Relaxed surfaces of MnFe2F8 (Cmmm)

Miller indices refer to the conventional cell with roughly a = 20.0 Å, b = 7.5 Å, c = 3.9 Å. A slab's termination, or an adsorbate's site, needn't be the most stable one. Unless it was free, the lattice is the bulk crystal's, which may come from another functional.

A (100) slab (64 F, 16 Fe and 8 Mn atoms), relaxed in r2SCAN+U:
88
Lattice="7.5464 0 0 0 7.7532 0 0 0 35.4959" pbc="T T F"
F 0.08 1.938 7
F 0.08 5.815 7
Mn 0.087 0 7.621
Mn 0.087 3.877 7.621
F 1.631 0 8.893
F 6.103 0 8.893
F 1.631 3.877 8.893
F 6.103 3.877 8.893
F 3.86 0 10.387
F 3.86 3.877 10.387
Fe 1.986 0 10.791
Fe 5.736 0 10.779
F 1.963 1.938 10.797
F 5.758 1.938 10.788
Fe 1.986 3.877 10.791
Fe 5.736 3.877 10.779
F 1.963 5.815 10.797
F 5.758 5.815 10.788
F 0.087 0 11.148
F 0.087 3.877 11.148
F 2.377 0 12.679
F 5.338 0 12.672
F 2.377 3.877 12.679
F 5.338 3.877 12.672
F 0.082 0 14.177
F 0.082 3.877 14.177
F 1.976 1.938 14.529
F 5.739 1.938 14.521
F 1.976 5.815 14.529
F 5.739 5.815 14.521
Fe 1.959 0 14.57
Fe 5.75 0 14.553
Fe 1.959 3.877 14.57
Fe 5.75 3.877 14.553
F 3.858 0 15.042
F 3.858 3.877 15.042
F 1.629 0 16.449
F 1.629 3.877 16.449
F 6.042 0 16.45
F 6.042 3.877 16.45
F 3.882 1.938 17.261
F 3.882 5.815 17.261
Mn 3.924 0 17.546
Mn 3.924 3.877 17.546
Mn 0.103 0 17.95
Mn 0.103 3.877 17.95
F 0.146 1.938 18.235
F 0.146 5.815 18.235
F 2.398 0 19.046
F 5.531 0 19.045
F 2.398 3.877 19.046
F 5.531 3.877 19.045
F 0.169 0 20.454
F 0.169 3.877 20.454
Fe 2.068 0 20.926
Fe 5.823 0 20.943
Fe 2.068 3.877 20.926
Fe 5.823 3.877 20.943
F 2.051 1.938 20.967
F 5.835 1.938 20.975
F 2.051 5.815 20.967
F 5.835 5.815 20.975
F 3.946 0 21.319
F 3.946 3.877 21.319
F 1.65 0 22.817
F 6.235 0 22.824
F 1.65 3.877 22.817
F 6.235 3.877 22.824
F 3.94 0 24.347
F 3.94 3.877 24.347
Fe 2.042 0 24.705
Fe 5.838 0 24.717
F 2.064 1.938 24.699
F 5.816 1.938 24.708
Fe 2.042 3.877 24.705
Fe 5.838 3.877 24.717
F 2.064 5.815 24.699
F 5.816 5.815 24.708
F 0.168 0 25.108
F 0.168 3.877 25.108
F 2.396 0 26.603
F 5.47 0 26.603
F 2.396 3.877 26.603
F 5.47 3.877 26.603
Mn 3.94 0 27.875
Mn 3.94 3.877 27.875
F 3.947 1.938 28.496
F 3.947 5.815 28.496

A (100) slab (64 F, 16 Fe and 8 Mn atoms), relaxed in r2SCAN+U:
88
Lattice="7.5464 0 0 0 7.7532 0 0 0 34.1177" pbc="T T F"
F 0.174 1.938 6.893
F 0.174 5.815 6.893
Mn 0.173 0 7.439
Mn 0.173 3.877 7.439
F 2.134 0 8.197
F 5.782 0 8.215
F 2.134 3.877 8.197
F 5.782 3.877 8.215
F 0.177 0 9.747
F 0.177 3.877 9.747
Fe 2.093 0 10.094
Fe 5.807 0 10.112
F 2.072 1.938 10.133
F 5.826 1.938 10.147
Fe 2.093 3.877 10.094
Fe 5.807 3.877 10.112
F 2.072 5.815 10.133
F 5.826 5.815 10.147
F 3.948 0 10.454
F 3.948 3.877 10.454
F 1.66 0 11.984
F 6.239 0 11.999
F 1.66 3.877 11.984
F 6.239 3.877 11.999
F 3.943 0 13.485
F 3.943 3.877 13.485
F 2.055 1.938 13.834
F 5.834 1.938 13.849
F 2.055 5.815 13.834
F 5.834 5.815 13.849
Fe 2.065 0 13.866
Fe 5.821 0 13.886
Fe 2.065 3.877 13.866
Fe 5.821 3.877 13.886
F 0.174 0 14.358
F 0.174 3.877 14.358
F 2.36 0 15.762
F 5.489 0 15.765
F 2.36 3.877 15.762
F 5.489 3.877 15.765
F 0.197 1.938 16.57
F 0.197 5.815 16.57
Mn 0.235 0 16.855
Mn 0.235 3.877 16.855
Mn 3.962 0 17.263
Mn 3.962 3.877 17.263
F 3.999 1.938 17.547
F 3.999 5.815 17.547
F 1.837 0 18.356
F 6.254 0 18.353
F 1.837 3.877 18.356
F 6.254 3.877 18.353
F 4.022 0 19.76
F 4.022 3.877 19.76
Fe 5.921 0 20.232
Fe 5.921 3.877 20.232
Fe 2.131 0 20.251
F 2.141 1.938 20.284
F 5.909 1.938 20.268
Fe 2.131 3.877 20.251
F 2.141 5.815 20.284
F 5.909 5.815 20.268
F 0.253 0 20.633
F 0.253 3.877 20.633
F 2.537 0 22.134
F 5.504 0 22.118
F 2.537 3.877 22.134
F 5.504 3.877 22.118
F 0.249 0 23.664
F 0.249 3.877 23.664
Fe 2.104 0 24.023
Fe 5.936 0 24.006
F 2.125 1.938 23.985
F 5.917 1.938 23.971
Fe 2.104 3.877 24.023
Fe 5.936 3.877 24.006
F 2.125 5.815 23.985
F 5.917 5.815 23.971
F 4.019 0 24.371
F 4.019 3.877 24.371
F 2.063 0 25.92
F 5.961 0 25.903
F 2.063 3.877 25.92
F 5.961 3.877 25.903
Mn 4.024 0 26.679
Mn 4.024 3.877 26.679
F 4.023 1.938 27.225
F 4.023 5.815 27.225

A (110) slab (64 F, 16 Fe and 8 Mn atoms), relaxed in r2SCAN+U:
88
Lattice="7.7532 0 0 -3.8766 10.7748 0 0 0 26.8394" pbc="T T F"
F 0 2.492 7.241
F 3.877 2.492 7.241
F 0 6.556 7.218
F 3.877 6.556 7.218
F -1.938 8.43 7.339
F 1.938 8.43 7.339
F 0 10.252 7.549
F 3.877 10.252 7.549
Fe 0 8.343 7.655
Fe 3.877 8.343 7.655
F 1.938 4.595 7.982
F 5.815 4.595 7.982
Mn 0 4.479 8.135
Mn 3.877 4.479 8.135
F 1.938 1.07 8.609
F 5.815 1.07 8.609
Fe 0 1.201 8.589
Fe 3.877 1.201 8.589
F 0 8.138 9.498
F 3.877 8.138 9.498
F 0 2.793 9.737
F 3.877 2.793 9.737
F 0 5.421 10.154
F 3.877 5.421 10.154
F 0 0.133 10.251
F 3.877 0.133 10.251
F -1.938 7.111 11.103
Fe 0 7.056 11.138
F 1.938 7.111 11.103
Fe 3.877 7.056 11.138
Mn 0 3.668 11.722
Mn 3.877 3.668 11.722
F 1.938 3.94 11.879
F 5.815 3.94 11.879
F 0 8.721 12.084
F 3.877 8.721 12.084
Fe 0 10.662 12.145
Fe 3.877 10.662 12.145
F -1.938 10.608 12.153
F 1.938 10.608 12.153
F 0 1.737 12.576
F 3.877 1.737 12.576
F 0 5.95 12.714
F 3.877 5.95 12.714
F 0 10.433 14.125
F 3.877 10.433 14.125
F 0 3.871 14.264
F 3.877 3.871 14.264
Fe 0 5.721 14.694
Fe 3.877 5.721 14.694
F -1.938 5.775 14.686
F 1.938 5.775 14.686
F 0 7.662 14.756
F 3.877 7.662 14.756
F 1.938 1.668 14.961
F 5.815 1.668 14.961
Mn 0 1.94 15.117
Mn 3.877 1.94 15.117
F -1.938 9.272 15.736
Fe 0 9.327 15.701
F 1.938 9.272 15.736
Fe 3.877 9.326 15.701
F 0 5.475 16.588
F 3.877 5.475 16.588
F 0 0.187 16.686
F 3.877 0.187 16.686
F 0 2.815 17.102
F 3.877 2.815 17.102
F 0 8.245 17.341
F 3.877 8.245 17.341
F 1.938 4.538 18.23
F 5.815 4.538 18.23
Fe 0 4.407 18.251
Fe 3.877 4.407 18.251
Mn 0 1.129 18.705
Mn 3.877 1.129 18.705
F 1.938 1.013 18.857
F 5.815 1.013 18.857
Fe 0 8.04 19.185
Fe 3.877 8.04 19.185
F 0 6.131 19.29
F 3.877 6.131 19.29
F -1.938 7.953 19.501
F 1.938 7.953 19.501
F 0 3.116 19.598
F 3.877 3.116 19.598
F 0 9.827 19.621
F 3.877 9.827 19.621

A (310) slab (96 F, 24 Fe and 12 Mn atoms, net moment 4 μB), relaxed in r2SCAN+U:
132
Lattice="7.7532 0 0 -3.8766 15.1233 0 0 0 32.7014" pbc="T T F"
F 1.938 3.406 7.018
F 5.816 3.406 7.018
F 0 5.814 7.31
Mn 3.877 3.69 7.456
Mn 0 3.831 7.521
F 3.877 5.705 7.495
F 2.06 7.298 8.566
F 5.693 7.298 8.566
Fe 0 7.137 8.733
Fe 3.877 7.002 8.892
F 0 3.07 9.395
F 3.877 3.18 9.413
F 0 8.833 9.728
F 3.877 8.716 9.785
F 0 5.624 10.095
F 3.877 5.738 10.272
F 3.877 11.398 10.961
Fe 0 3.99 11.082
F 1.951 3.983 11.144
F 5.802 3.983 11.144
F 0 11.495 11.069
Fe 3.877 3.945 11.166
F -1.93 9.536 11.5
F 1.93 9.536 11.5
Fe 0 9.568 11.484
Fe 3.877 9.584 11.505
F 3.877 2.226 12.034
F 0 2.294 12.045
F 0 7.822 12.336
F 3.877 7.812 12.351
F 0 14.519 12.645
F 3.877 14.616 12.569
F 0 5.018 12.729
F -1.799 12.541 12.714
Mn 0 12.525 12.73
F 1.799 12.541 12.714
Mn 3.877 12.571 12.689
F 3.877 4.978 12.796
F 0 10.403 13.279
F 3.877 10.389 13.276
Fe 0 1.105 13.562
F 1.947 1.107 13.595
Fe 3.877 1.077 13.596
F 5.806 1.107 13.595
Fe 0 6.596 13.825
F 1.941 6.592 13.818
Fe 3.877 6.611 13.847
F 5.813 6.592 13.818
F 0 2.691 14.711
F 3.877 2.699 14.694
F 0 12.552 14.745
F 3.877 12.492 14.817
F 0 8.031 15.121
F 3.877 8.061 15.125
F 0 0.067 15.224
F 3.877 0.089 15.268
F 0 5.421 15.396
F 3.877 5.448 15.449
Mn 0 10.159 15.445
Mn 3.877 10.229 15.432
F -1.933 10.396 15.616
F 1.933 10.396 15.616
Fe 0 3.691 16.339
F 1.944 3.698 16.316
Fe 3.877 3.694 16.326
F 5.809 3.698 16.316
F -1.932 13.641 16.386
Fe 0 13.646 16.375
F 1.932 13.641 16.386
Fe 3.877 13.649 16.363
F 1.944 6.943 17.085
F 5.809 6.943 17.085
Mn 0 7.11 17.27
Mn 3.877 7.181 17.257
F 0 11.891 17.253
F 3.877 11.918 17.305
F 3.877 2.127 17.434
F 0 2.149 17.477
F 0 9.279 17.576
F 3.877 9.308 17.581
F 0 4.847 17.885
F 3.877 4.787 17.957
F 0 14.64 18.007
F 3.877 14.649 17.99
F -1.936 10.747 18.883
Fe 0 10.728 18.855
F 1.936 10.747 18.883
Fe 3.877 10.743 18.877
Fe 0 1.111 19.139
F 1.947 1.109 19.107
Fe 3.877 1.139 19.105
F 5.806 1.109 19.107
F 3.877 6.936 19.422
F 0 6.951 19.425
F 0 12.361 19.905
Mn 0 4.768 20.012
F 2.078 4.798 19.987
Mn 3.877 4.815 19.972
F 5.676 4.798 19.987
F 3.877 12.321 19.973
F 0 2.723 20.133
F 3.877 2.82 20.056
F 0 9.527 20.35
F 3.877 9.517 20.366
F 3.877 15.045 20.657
F 0 15.113 20.667
F -1.947 7.803 21.201
Fe 0 7.755 21.196
F 1.947 7.803 21.201
Fe 3.877 7.771 21.217
Fe 0 13.394 21.535
F 3.877 5.844 21.633
Fe 3.877 13.35 21.62
F -1.926 13.356 21.558
F 1.926 13.356 21.558
F 0 5.941 21.741
F 0 11.601 22.43
F 3.877 11.715 22.606
F 0 8.623 22.916
F 3.877 8.506 22.974
F 0 14.159 23.288
F 3.877 14.269 23.307
Fe 0 10.337 23.809
Fe 3.877 10.202 23.968
F -1.816 10.041 24.135
F 1.816 10.041 24.135
F 0 11.634 25.206
Mn 3.877 13.508 25.18
Mn 0 13.649 25.246
F 3.877 11.525 25.391
F -1.939 13.933 25.684
F 1.939 13.933 25.684

A (010) slab (96 F, 24 Fe and 12 Mn atoms), relaxed in r2SCAN+U:
132
Lattice="7.7532 0 0 0 20.2482 0 0 0 26.4796" pbc="T T F"
F 3.877 2.278 6.503
F 0 2.242 6.602
F 0 19.446 6.738
F 3.877 19.463 6.781
F 2.059 17.581 7.232
F 5.694 17.581 7.232
Fe 3.877 0.934 7.634
Fe 0 17.67 7.551
Fe 0 0.848 7.678
Fe 3.877 17.734 7.658
F 1.955 0.642 7.898
F 5.799 0.642 7.898
F 0 15.852 8.239
F 3.877 15.94 8.196
F 1.938 5.178 9.339
F 5.815 5.178 9.339
F 3.877 1.662 9.41
F 3.877 18.601 9.355
F 0 18.687 9.37
F 0 1.557 9.465
F 0 7.539 9.566
F 3.877 7.545 9.567
F 3.877 12.654 9.602
F 0 12.776 9.599
Mn 0 5.454 9.757
Mn 3.877 5.466 9.755
Mn 0 14.745 9.818
Mn 3.877 14.7 9.803
F 1.799 14.772 9.828
F 5.954 14.772 9.828
F 0 10.122 10.827
F 3.877 10.107 10.828
F 0 3.774 11.093
F 3.877 3.794 11.102
F 0 16.443 11.064
F 3.877 16.444 11.125
Fe 0 18.374 11.244
Fe 3.877 1.9 11.315
Fe 0 8.247 11.317
Fe 3.877 8.25 11.324
Fe 3.877 18.346 11.317
F 1.945 18.383 11.262
F 5.808 18.383 11.262
F 1.94 1.844 11.36
F 5.813 1.844 11.36
Fe 0 1.881 11.359
F 1.935 8.258 11.389
F 5.818 8.258 11.389
Fe 3.877 11.941 11.362
Fe 0 11.956 11.364
F 1.928 11.953 11.399
F 5.825 11.953 11.399
F 3.877 20.238 11.622
F 0 20.235 11.72
F 0 6.322 11.789
F 3.877 6.33 11.783
F 0 13.929 11.759
F 3.877 13.873 11.809
F 1.942 4.454 13.241
F 5.811 4.454 13.241
Mn 0 4.749 13.226
Mn 3.877 4.79 13.238
F 0 8.646 13.228
F 3.877 8.678 13.222
Mn 3.877 15.458 13.241
F 1.942 15.794 13.239
F 5.811 15.794 13.239
F 0 17.959 13.192
F 3.877 18 13.229
F 3.877 2.248 13.251
F 0 2.289 13.288
F 0 11.602 13.251
F 3.877 11.57 13.257
Mn 0 15.499 13.254
F 0 6.319 14.721
F 3.877 6.375 14.671
F 0 13.927 14.691
F 3.877 13.919 14.696
F 0 0.014 14.76
F 3.877 0.01 14.858
Fe 0 8.293 15.116
F 1.928 8.296 15.081
Fe 3.877 8.307 15.118
F 5.825 8.296 15.081
F 1.935 11.99 15.091
F 5.818 11.99 15.091
Fe 0 18.368 15.121
F 1.94 18.404 15.12
F 5.813 18.404 15.12
Fe 0 1.874 15.236
F 1.945 1.865 15.217
Fe 3.877 1.902 15.163
F 5.808 1.865 15.217
Fe 0 12.001 15.163
Fe 3.877 11.998 15.155
Fe 3.877 18.349 15.164
F 0 3.805 15.416
F 3.877 3.804 15.355
F 0 16.474 15.387
F 3.877 16.454 15.378
F 0 10.126 15.653
F 3.877 10.141 15.652
Mn 0 5.503 16.662
F 1.799 5.476 16.651
Mn 3.877 5.548 16.676
F 5.954 5.476 16.651
Mn 0 14.795 16.723
Mn 3.877 14.782 16.725
F 0 7.472 16.881
F 3.877 7.594 16.878
F 0 12.71 16.913
F 3.877 12.703 16.912
F 0 18.691 17.015
F 0 1.561 17.11
F 3.877 1.647 17.124
F 1.938 15.07 17.14
F 5.815 15.07 17.14
F 3.877 18.586 17.07
F 0 4.396 18.24
F 3.877 4.309 18.284
F 1.955 19.606 18.582
F 5.799 19.606 18.582
Fe 3.877 2.514 18.821
Fe 3.877 19.315 18.846
Fe 0 19.4 18.801
Fe 0 2.578 18.929
F 2.059 2.667 19.248
F 5.694 2.667 19.248
F 0 0.802 19.741
F 3.877 0.785 19.699
F 0 18.006 19.878
F 3.877 17.97 19.977
